Relaxed structures from a DFT study of an O vacancy in a stack of monoclinic HfO2(010) between W(110) electrodes

They can include metastable forms and reference structures, such as a clean host or a free molecule. Learned potentials proposed many of the starting structures, and made any amorphous part.

A periodic cell (Hf56O111W75), relaxed in r2SCAN:
242
Lattice="10.59 0 0 -1.6816 10.0883 0 0.0803 -0.7164 30.0287" pbc="T T T"
W 5.763 4.909 0.012
W 6.145 7.583 0.034
W 5.567 2.274 0.099
W 8.53 5.555 0.145
W 0.78 6.19 0.054
W 3.339 6.891 0.11
W 3.224 4.262 0.17
W 4.117 0.491 2.18
W 6.849 1.171 2.165
W 9.557 1.842 2.165
W 1.671 2.504 2.197
W 9.823 4.517 2.216
W 7.362 6.554 2.234
W -0.518 7.225 2.238
W 2.191 7.906 2.248
W 4.904 8.584 2.195
W 7.636 9.241 2.19
W -0.256 9.914 2.181
W 4.382 3.185 2.253
W 7.099 3.866 2.252
W 1.917 5.194 2.263
W 4.674 5.882 2.282
W 8.084 0.166 4.415
W 0.202 0.842 4.435
W 2.902 1.511 4.45
W 5.623 2.173 4.45
W 8.339 2.852 4.431
W 6.146 7.574 4.444
W 8.854 8.24 4.446
W 3.682 9.592 4.439
W 0.451 3.522 4.466
W 3.159 4.197 4.496
W 5.885 4.87 4.472
W 8.601 5.549 4.467
W 0.707 6.227 4.48
W 3.423 6.9 4.477
W 0.955 8.92 4.458
W 4.119 0.518 6.684
W 6.859 1.185 6.654
W 9.568 1.837 6.653
W 1.669 2.538 6.744
W 4.384 3.195 6.719
W 7.116 3.871 6.686
W -0.745 4.548 6.72
W 1.919 5.199 6.722
W 4.664 5.893 6.675
W 7.397 6.546 6.69
W -0.524 7.219 6.729
W 2.195 7.913 6.689
W 4.944 8.595 6.651
W 7.62 9.235 6.673
W -0.257 9.922 6.693
W 8.468 2.859 8.79
W 3.367 6.917 8.755
W 3.695 9.606 8.8
W 8.082 0.181 8.942
W 0.085 0.821 8.859
W 5.668 2.149 8.909
W 3.214 4.265 8.891
W 5.931 4.876 8.877
W 6.123 7.536 8.854
W 0.869 8.964 8.9
W 2.885 1.54 8.965
W 0.664 6.276 8.978
W 8.829 8.209 8.987
W 0.495 3.521 9.086
W 8.595 5.503 9.065
O 2.237 3.13 10.384
O 4.555 4.749 10.567
O 2.712 0.145 10.662
O 5.535 7.483 10.824
O 3.642 9.474 10.809
O 7.907 0.032 10.898
O 5.876 2.355 11.01
Hf 7.276 8.495 11.44
Hf 7.804 3.45 11.517
Hf 1.98 8.611 11.539
Hf 3.94 2.925 11.599
Hf 1.017 0.674 11.876
Hf 0.107 5.705 11.909
Hf 5.421 5.904 12.046
Hf 6.323 0.554 12.111
O 1.789 6.834 12.512
O 2.615 1.78 12.682
O 7.883 1.845 12.744
O 7.126 6.861 12.707
O 9.199 4.404 12.784
O 8.512 9.49 12.856
O 3.981 4.412 13.046
O 6.587 4.4 13.007
O 0.528 9.372 13.039
O 1.214 4.493 13.102
O 3.148 9.485 13.19
O 0.021 1.825 13.283
O 5.118 1.926 13.289
O -0.816 6.855 13.308
O 5.832 9.39 13.27
O 4.39 6.894 13.427
Hf 8.944 0.713 14.094
Hf 2.681 5.766 14.057
Hf 8.092 5.752 14.069
Hf 3.55 0.725 14.173
Hf 0.09 3.475 14.502
Hf -0.765 8.522 14.521
Hf 5.337 3.548 14.611
Hf 4.494 8.555 14.652
O 8.955 2.439 15.202
O 2.73 7.484 15.229
O 8.105 7.488 15.192
O 3.658 2.454 15.286
O 2.313 -0.172 15.591
O 10.293 -0.155 15.599
O 1.51 4.883 15.604
O 6.798 4.887 15.55
O 9.458 4.886 15.583
O 4.965 -0.138 15.735
O 7.649 -0.13 15.669
O 4.141 4.913 15.679
O 1.004 2.432 15.978
O 6.298 2.424 15.989
O 0.129 7.479 16.011
O 5.442 7.482 16.06
Hf 2.708 3.524 16.731
Hf 8.018 3.492 16.676
Hf 1.861 8.543 16.739
Hf 7.184 8.547 16.697
Hf 0.961 0.723 17.139
Hf 0.128 5.746 17.122
Hf 6.278 0.717 17.173
Hf 5.421 5.767 17.173
O 2.685 1.768 17.809
O 8.003 1.785 17.807
O 1.854 6.81 17.823
O 7.173 6.806 17.797
O 9.29 4.38 18.137
O 8.455 9.426 18.149
O 3.986 4.389 18.204
O 6.638 4.361 18.227
O 0.498 9.417 18.245
O 3.154 9.412 18.22
O 1.339 4.371 18.261
O 5.81 9.412 18.27
O 0.056 1.78 18.616
O 5.35 1.788 18.631
O -0.764 6.802 18.623
O 4.515 6.819 18.649
Hf 3.618 0.741 19.306
Hf 8.911 0.723 19.3
Hf 8.076 5.749 19.286
Hf 2.771 5.78 19.325
Hf 0.061 3.505 19.745
Hf 5.352 3.521 19.745
Hf -0.757 8.527 19.733
Hf 4.531 8.563 19.763
O 3.61 2.481 20.386
O 8.905 2.469 20.374
O 2.801 7.5 20.44
O 8.1 7.482 20.379
O 6.782 4.901 20.738
O 2.351 -0.156 20.758
O 10.285 -0.156 20.832
O 7.632 -0.144 20.761
O 1.491 4.916 20.779
O 4.986 -0.133 20.878
O 4.137 4.895 20.902
O 9.433 4.895 20.869
O 0.981 2.46 21.206
O 6.256 2.451 21.214
O 0.163 7.502 21.23
O 5.466 7.474 21.206
Hf 2.696 3.529 21.915
Hf 7.973 3.518 21.882
Hf 7.182 8.535 21.867
Hf 1.886 8.581 21.919
Hf 0.995 0.704 22.303
Hf 6.239 0.761 22.366
Hf 0.137 5.773 22.356
Hf 5.403 5.787 22.378
O 2.727 1.783 22.943
O 8.005 1.761 22.953
O 7.165 6.833 23.046
O 1.862 6.874 23.081
O 6.593 4.349 23.35
O 5.807 9.35 23.316
O 1.328 4.376 23.438
O 9.263 4.354 23.399
O 8.503 9.339 23.366
O 0.529 9.442 23.431
O 3.169 9.454 23.402
O 3.935 4.438 23.456
O 0.097 1.735 23.768
O -0.719 6.817 23.844
O 5.345 1.86 23.872
O 4.481 6.851 23.855
Hf 8.903 0.621 24.366
Hf 3.581 0.804 24.526
Hf 8.092 5.736 24.459
Hf 2.741 5.799 24.54
Hf -0.013 3.42 24.938
Hf 4.556 8.655 24.913
Hf 5.277 3.587 24.997
Hf -0.656 8.591 25.007
O 7.369 0.135 25.619
O 9.077 2.165 25.625
O 3.474 2.545 25.646
O 6.682 4.996 25.729
O 2.378 -0.12 25.924
O 4.942 -0.032 25.945
O 1.312 4.949 25.917
O 8.573 7.189 25.881
O 3.084 7.408 25.957
O 10.13 -0.394 26.088
O 9.258 4.63 26.142
O 3.957 4.944 26.231
O 5.835 7.607 26.303
O 0.524 7.575 26.419
O 0.85 2.41 26.515
O 6.139 2.673 26.602
Hf 2.447 3.605 27.09
Hf 1.973 8.894 27.162
Hf -0.202 5.948 27.33
Hf 6.42 0.756 27.385
Hf 9.934 1.246 27.39
Hf 7.498 4.094 27.371
Hf 7.501 8.091 27.363
Hf 4.514 6.584 27.499
O 8.248 -0.262 27.911
O 8.219 2.195 27.922
O 4.009 8.741 27.889
O 8.525 6.035 28.229
O 0.647 4.345 28.343
O 6.014 5.303 28.262
O 4.529 0.876 28.441
O 2.357 2.422 28.774
W 8.176 -0.572 29.946
W 3.018 0.724 29.887
W 3.743 8.729 29.893
W 0.335 0.019 29.984
W 8.387 2.227 29.951
W 0.535 2.734 29.959
W 8.965 7.467 29.973
W 1.04 8.17 29.99

A periodic cell (Hf56O111W75), relaxed in r2SCAN:
242
Lattice="10.59 0 0 -1.6816 10.0883 0 0.0803 -0.7164 30.0287" pbc="T T T"
W 5.771 4.822 0.009
W 6.158 7.499 0.028
W 5.562 2.181 0.102
W 0.789 6.109 0.052
W 3.345 6.8 0.103
W 3.227 4.174 0.17
W 8.536 5.455 0.159
W 4.121 0.394 2.183
W 6.855 1.071 2.172
W 9.561 1.744 2.17
W 1.677 2.406 2.2
W 9.828 4.418 2.22
W 7.361 6.457 2.234
W -0.511 7.125 2.233
W 2.199 7.808 2.243
W 4.91 8.485 2.2
W 7.64 9.143 2.192
W -0.252 9.818 2.174
W 4.389 3.087 2.259
W 7.101 3.764 2.256
W 1.927 5.093 2.265
W 4.681 5.783 2.28
W 8.09 0.061 4.425
W 0.209 0.733 4.441
W 8.348 2.74 4.44
W 8.854 8.132 4.438
W 3.696 9.48 4.441
W 2.915 1.399 4.452
W 5.626 2.063 4.463
W 0.465 3.405 4.471
W 3.169 4.084 4.501
W 5.891 4.759 4.482
W 8.605 5.435 4.464
W 0.715 6.115 4.474
W 3.435 6.786 4.475
W 6.152 7.465 4.455
W 0.965 8.81 4.453
W 4.13 0.402 6.693
W 6.873 1.062 6.664
W 9.587 1.723 6.678
W 4.388 3.069 6.749
W 7.121 3.75 6.695
W 9.839 4.42 6.7
W 1.926 5.065 6.718
W 4.669 5.768 6.7
W 7.404 6.43 6.695
W -0.525 7.087 6.703
W 2.224 7.786 6.661
W 4.954 8.48 6.671
W 7.634 9.12 6.687
W -0.259 9.801 6.676
W 1.679 2.409 6.761
W 3.348 6.779 8.742
W 8.464 2.747 8.806
W 0.916 8.742 8.825
W 3.695 9.495 8.845
W 8.108 0.091 8.943
W 0.22 0.678 8.909
W 5.688 2.055 8.914
W 3.172 4.11 8.95
W 5.929 4.787 8.908
W 0.652 6.122 8.893
W 6.161 7.436 8.898
W 2.934 1.239 9.044
W 8.6 5.383 9.029
W 8.853 8.079 9.005
W 0.529 3.376 9.107
O 1.991 3.415 10.626
O 4.509 4.733 10.565
O 5.604 7.487 10.814
O 3.703 9.305 10.845
O 7.919 0.047 10.903
O 5.789 2.382 10.989
O 3.178 0.968 11.114
Hf 7.758 3.507 11.534
Hf 7.308 8.557 11.492
Hf 1.883 8.836 11.492
Hf 3.767 2.941 11.656
Hf 1.091 0.984 11.938
Hf 0.079 5.87 11.87
Hf 6.257 0.614 12.047
Hf 5.376 5.925 12.049
O 1.759 7.024 12.44
O 7.784 1.908 12.742
O 9.145 4.553 12.694
O 7.074 6.923 12.737
O 8.514 9.636 12.86
O 6.559 4.462 13.004
O 0.49 9.585 13.003
O 2.394 2.136 13.113
O 3.941 4.507 13.083
O 1.133 4.71 13.126
O -0.146 2.01 13.169
O -0.859 7.006 13.246
O 5.809 9.465 13.246
O 3.121 9.613 13.2
O 5.05 2.025 13.283
O 4.359 6.989 13.387
Hf 2.65 5.892 14.024
Hf 8.902 0.795 14.063
Hf 8.088 5.831 14.06
Hf 3.542 0.851 14.22
Hf 0.128 3.54 14.499
Hf -0.778 8.639 14.505
Hf 5.325 3.626 14.622
Hf 4.48 8.642 14.624
O 8.986 2.514 15.199
O 2.723 7.57 15.217
O 8.121 7.574 15.184
O 3.76 2.495 15.431
O 6.813 4.962 15.542
O 9.486 4.958 15.542
O 2.307 -0.108 15.6
O 10.283 -0.06 15.584
O 1.539 4.95 15.608
O 7.642 -0.056 15.654
O 4.148 4.998 15.69
O 4.961 -0.073 15.751
O 1.035 2.491 15.96
O 6.347 2.486 15.957
O 0.132 7.547 15.977
O 5.443 7.557 16.035
Hf 2.72 3.603 16.747
Hf 8.031 3.554 16.656
Hf 1.859 8.612 16.736
Hf 7.178 8.621 16.677
Hf 0.959 0.792 17.141
Hf 0.137 5.82 17.1
Hf 6.279 0.792 17.163
Hf 5.424 5.847 17.163
O 2.653 1.844 17.85
O 8.001 1.856 17.81
O 1.854 6.877 17.818
O 7.174 6.882 17.788
O 9.297 4.448 18.117
O 8.453 9.489 18.14
O 6.639 4.432 18.218
O 3.99 4.456 18.219
O 0.494 9.479 18.242
O 3.15 9.474 18.229
O 1.337 4.444 18.265
O 5.805 9.481 18.259
O 0.038 1.848 18.602
O 5.338 1.858 18.613
O -0.766 6.865 18.605
O 4.51 6.886 18.639
Hf 3.616 0.798 19.303
Hf 8.908 0.778 19.29
Hf 2.77 5.84 19.324
Hf 8.078 5.805 19.265
Hf 0.066 3.562 19.74
Hf 5.357 3.581 19.738
Hf -0.755 8.578 19.726
Hf 4.532 8.622 19.757
O 3.629 2.528 20.401
O 8.913 2.519 20.376
O 8.105 7.528 20.373
O 2.807 7.551 20.443
O 6.79 4.95 20.733
O 2.356 -0.113 20.759
O 7.637 -0.099 20.756
O 10.287 -0.109 20.826
O 1.498 4.962 20.785
O 4.988 -0.083 20.879
O 4.141 4.948 20.903
O 9.437 4.947 20.857
O 0.991 2.502 21.194
O 6.264 2.497 21.204
O 0.165 7.546 21.225
O 5.471 7.518 21.2
Hf 2.703 3.567 21.912
Hf 7.977 3.561 21.872
Hf 1.889 8.621 21.918
Hf 7.186 8.573 21.859
Hf 1 0.742 22.296
Hf 0.14 5.815 22.349
Hf 6.242 0.804 22.356
Hf 5.411 5.826 22.371
O 2.724 1.822 22.953
O 8.004 1.803 22.953
O 1.861 6.911 23.086
O 7.169 6.875 23.054
O 5.807 9.389 23.306
O 1.328 4.415 23.44
O 6.598 4.388 23.351
O 9.268 4.39 23.388
O 8.506 9.372 23.363
O 0.53 9.477 23.433
O 3.175 9.483 23.4
O 3.94 4.464 23.458
O 0.087 1.769 23.751
O -0.726 6.852 23.843
O 4.482 6.878 23.848
O 5.346 1.888 23.869
Hf 8.901 0.65 24.349
Hf 3.587 0.827 24.523
Hf 2.744 5.823 24.536
Hf 8.096 5.758 24.459
Hf -0.002 3.444 24.926
Hf 4.566 8.675 24.902
Hf 5.281 3.608 25
Hf -0.638 8.611 25.013
O 7.393 0.138 25.626
O 9.086 2.18 25.628
O 3.483 2.558 25.656
O 6.696 5.001 25.738
O 2.395 -0.104 25.925
O 4.962 -0.025 25.939
O 1.324 4.961 25.927
O 8.623 7.173 25.931
O 3.103 7.419 25.956
O 10.141 -0.393 26.09
O 9.273 4.636 26.11
O 3.962 4.953 26.23
O 5.857 7.603 26.294
O 0.55 7.59 26.413
O 0.86 2.415 26.497
O 6.145 2.669 26.595
Hf 2.45 3.605 27.104
Hf 1.996 8.908 27.164
Hf -0.192 5.953 27.303
Hf 6.427 0.755 27.384
Hf 9.951 1.254 27.369
Hf 7.523 4.077 27.363
Hf 7.511 8.101 27.366
Hf 4.538 6.579 27.484
O 8.248 -0.281 27.922
O 8.224 2.167 27.922
O 4.024 8.714 27.9
O 0.621 4.323 28.335
O 6.017 5.258 28.274
O 8.561 5.892 28.262
O 4.511 0.823 28.418
O 2.346 2.366 28.761
W 3.018 0.647 29.876
W 3.742 8.644 29.905
W 8.174 -0.649 29.954
W 0.334 -0.072 29.979
W 8.385 2.14 29.956
W 0.542 2.637 29.966
W 8.962 7.377 29.965
W 1.041 8.09 29.983

A periodic cell (Hf56O111W75), relaxed in r2SCAN:
242
Lattice="10.59 0 0 -1.6816 10.0883 0 0.0803 -0.7164 30.0287" pbc="T T T"
W 5.72 4.911 0.004
W 6.106 7.585 0.031
W 5.525 2.28 0.089
W 8.488 5.552 0.144
W 0.735 6.195 0.05
W 3.298 6.899 0.101
W 3.182 4.27 0.166
W 4.066 0.5 2.173
W 6.8 1.178 2.157
W 9.504 1.851 2.16
W 1.619 2.512 2.193
W 4.332 3.191 2.248
W 7.044 3.872 2.25
W 9.769 4.523 2.211
W 7.306 6.562 2.225
W -0.571 7.233 2.23
W 2.138 7.912 2.235
W 4.851 8.594 2.192
W 7.582 9.249 2.184
W -0.309 9.923 2.169
W 1.866 5.202 2.256
W 4.619 5.89 2.277
W 8.024 0.181 4.411
W 0.14 0.856 4.429
W 2.844 1.52 4.44
W 8.278 2.863 4.428
W 6.083 7.583 4.442
W 8.788 8.251 4.427
W 0.898 8.935 4.449
W 3.624 9.6 4.425
W 5.554 2.183 4.454
W 0.393 3.532 4.462
W 3.099 4.208 4.494
W 5.824 4.883 4.467
W 8.537 5.559 4.462
W 0.646 6.236 4.466
W 3.363 6.908 4.47
W 6.789 1.195 6.646
W 4.882 8.609 6.644
W 1.354 -0.157 6.667
W 4.057 0.537 6.684
W 9.505 1.856 6.66
W 1.601 2.559 6.736
W 4.333 3.215 6.71
W 7.04 3.874 6.678
W 9.771 4.567 6.708
W 1.846 5.211 6.715
W 4.587 5.896 6.692
W 7.322 6.556 6.683
W -0.59 7.239 6.702
W 2.135 7.929 6.674
W 7.555 9.253 6.665
W 3.293 6.946 8.747
W 8.344 2.873 8.778
W 3.657 9.62 8.793
W 8.027 0.204 8.939
W 0.082 0.898 8.867
W 2.884 1.53 8.877
W 3.023 4.274 8.948
W 5.842 4.896 8.89
W 0.548 6.349 8.912
W 6.072 7.561 8.868
W 8.758 8.255 8.939
W 0.802 8.955 8.881
W 5.579 2.182 8.962
W 8.499 5.55 8.996
W 0.411 3.527 9.101
O 4.444 4.922 10.51
O 2.686 0.062 10.614
O 1.78 4.012 10.774
O 5.547 7.496 10.84
O 3.609 9.462 10.796
O 7.883 0.033 10.88
O 5.604 2.385 11.076
Hf 7.275 8.519 11.435
Hf 3.61 3.121 11.483
Hf 7.864 3.455 11.537
Hf 1.99 8.575 11.566
Hf 0.394 5.511 11.841
Hf 1.049 0.637 11.855
Hf 5.474 5.883 12.046
Hf 6.281 0.601 12.066
O 1.971 6.734 12.449
O 2.704 1.742 12.615
O 7.235 6.823 12.625
O 7.941 1.829 12.651
O 9.321 4.379 12.671
O 8.552 9.464 12.834
O 4.087 4.404 13.046
O 6.681 4.389 13.001
O 0.575 9.344 13.023
O 3.173 9.436 13.169
O 5.861 9.405 13.235
O 0.095 1.797 13.299
O 1.353 4.445 13.285
O -0.638 6.759 13.317
O 5.345 1.78 13.54
O 4.516 6.866 13.484
Hf 8.212 5.743 14.017
Hf 8.976 0.697 14.07
Hf 2.794 5.746 14.145
Hf 3.633 0.729 14.187
Hf -0.694 8.462 14.491
Hf 0.149 3.429 14.56
Hf 5.416 3.518 14.598
Hf 4.553 8.575 14.633
O 8.151 7.47 15.131
O 8.948 2.434 15.156
O 3.65 2.486 15.241
O 2.772 7.493 15.221
O 6.872 4.883 15.525
O 2.365 -0.187 15.58
O 10.335 -0.178 15.58
O 7.692 -0.127 15.649
O 9.522 4.861 15.578
O 5.005 -0.142 15.744
O 1.581 4.89 15.701
O 4.2 4.911 15.685
O 1.027 2.42 16.031
O 0.162 7.475 16.038
O 6.301 2.464 16.085
O 5.485 7.497 16.067
Hf 8.058 3.495 16.675
Hf 1.906 8.539 16.746
Hf 7.239 8.538 16.67
Hf 2.768 3.511 16.76
Hf 1.005 0.685 17.138
Hf 0.185 5.734 17.135
Hf 6.324 0.716 17.18
Hf 5.483 5.769 17.16
O 2.747 1.735 17.796
O 8.069 1.769 17.789
O 1.905 6.806 17.833
O 7.246 6.796 17.767
O 9.34 4.371 18.136
O 8.501 9.408 18.14
O 4.042 4.381 18.208
O 6.692 4.366 18.233
O 3.2 9.405 18.226
O 1.394 4.356 18.296
O 0.544 9.399 18.253
O 5.863 9.4 18.262
O 0.115 1.753 18.632
O -0.712 6.786 18.648
O 5.408 1.767 18.663
O 4.57 6.806 18.651
Hf 3.661 0.731 19.317
Hf 8.953 0.71 19.294
Hf 8.12 5.743 19.285
Hf 2.816 5.773 19.334
Hf 0.097 3.492 19.746
Hf 5.391 3.52 19.742
Hf -0.723 8.516 19.735
Hf 4.57 8.557 19.755
O 3.636 2.481 20.38
O 8.928 2.46 20.365
O 2.836 7.495 20.441
O 8.123 7.478 20.373
O 6.815 4.897 20.739
O 2.381 -0.161 20.762
O 7.662 -0.15 20.755
O 10.314 -0.167 20.835
O 1.523 4.916 20.795
O 5.017 -0.142 20.881
O 4.171 4.889 20.904
O 9.463 4.884 20.869
O 1.004 2.457 21.217
O 6.277 2.451 21.224
O 0.186 7.498 21.24
O 5.493 7.469 21.208
Hf 2.723 3.524 21.913
Hf 7.999 3.51 21.877
Hf 7.205 8.529 21.863
Hf 1.912 8.573 21.918
Hf 1.017 0.697 22.303
Hf 6.259 0.758 22.365
Hf 0.159 5.766 22.357
Hf 5.427 5.784 22.379
O 2.749 1.776 22.938
O 8.028 1.753 22.949
O 7.186 6.83 23.048
O 1.879 6.87 23.083
O 5.824 9.342 23.313
O 6.615 4.343 23.351
O 9.281 4.347 23.398
O 1.347 4.369 23.445
O 8.519 9.331 23.37
O 0.546 9.435 23.433
O 3.184 9.452 23.402
O 3.952 4.435 23.455
O 0.115 1.723 23.773
O 5.358 1.857 23.873
O -0.704 6.807 23.852
O 4.495 6.845 23.855
Hf 8.912 0.611 24.363
Hf 3.589 0.801 24.523
Hf 8.104 5.725 24.459
Hf 2.751 5.792 24.54
Hf -0.007 3.413 24.932
Hf 4.56 8.652 24.905
Hf 5.282 3.586 24.989
Hf -0.652 8.589 25.002
O 7.368 0.137 25.613
O 9.079 2.16 25.617
O 3.47 2.547 25.64
O 6.677 5 25.727
O 2.375 -0.115 25.919
O 4.943 -0.034 25.942
O 1.308 4.949 25.919
O 8.583 7.181 25.891
O 3.082 7.41 25.95
O 10.126 -0.399 26.091
O 9.251 4.621 26.135
O 3.954 4.944 26.229
O 5.829 7.606 26.306
O 0.525 7.578 26.422
O 0.845 2.408 26.517
O 6.127 2.676 26.603
Hf 2.441 3.604 27.084
Hf 1.965 8.9 27.159
Hf -0.221 5.951 27.313
Hf 6.408 0.757 27.377
Hf 9.921 1.25 27.382
Hf 7.483 4.099 27.371
Hf 7.493 8.096 27.358
Hf 4.497 6.587 27.494
O 8.229 -0.262 27.907
O 8.205 2.197 27.914
O 3.994 8.742 27.892
O 8.507 6.02 28.229
O 0.612 4.349 28.341
O 5.993 5.309 28.261
O 4.495 0.868 28.431
O 2.317 2.428 28.772
W 8.131 -0.565 29.943
W 2.975 0.731 29.878
W 8.343 2.229 29.943
W 3.697 8.736 29.891
W 0.29 0.023 29.984
W 0.496 2.742 29.955
W 8.92 7.468 29.965
W 0.994 8.178 29.984
